Relaxed surfaces of Mo4N3Re (P3m1)

Miller indices refer to the conventional cell with roughly a = 2.9 Å, c = 12.8 Å. A slab's termination, or an adsorbate's site, needn't be the most stable one. Unless it was free, the lattice is the bulk crystal's, which may come from another functional.

A (0001) slab (8 Mo, 6 N and 2 Re atoms), relaxed in r2SCAN with the first 6 atoms held:
16
Lattice="2.8653 0 0 0 4.9629 0 0 0 27.3722" pbc="T T F"
N 0 1.654 12.272
N 1.433 4.136 12.272
Mo 0 0 13.63
Mo 1.433 2.481 13.63
N 0 1.654 15.03
N 1.433 4.136 15.03
N 0 0.184 7.659
Re 1.433 4.158 8.61
Re 0 1.769 8.737
Mo 0 0.01 10.782
Mo 1.433 2.48 10.831
Mo 0 4.946 16.432
Mo 1.433 2.487 16.485
Mo 1.433 4.323 18.622
Mo 0 1.814 18.811
N 1.433 2.766 19.742

A (0001) slab (4 Mo, 3 N and 1 Re atoms), relaxed in r2SCAN with the first 2 atoms held:
8
Lattice="2.8653 0 0 -1.4327 2.4814 0 0 0 25.1246" pbc="T T F"
Mo 0 0 12.191
N 0 1.654 13.665
Mo 0 1.654 7.323
N 0 0 8.657
Re 0 1.654 10.111
Mo 0 0 15.028
N 0 1.654 16.444
Mo 0 0 17.809
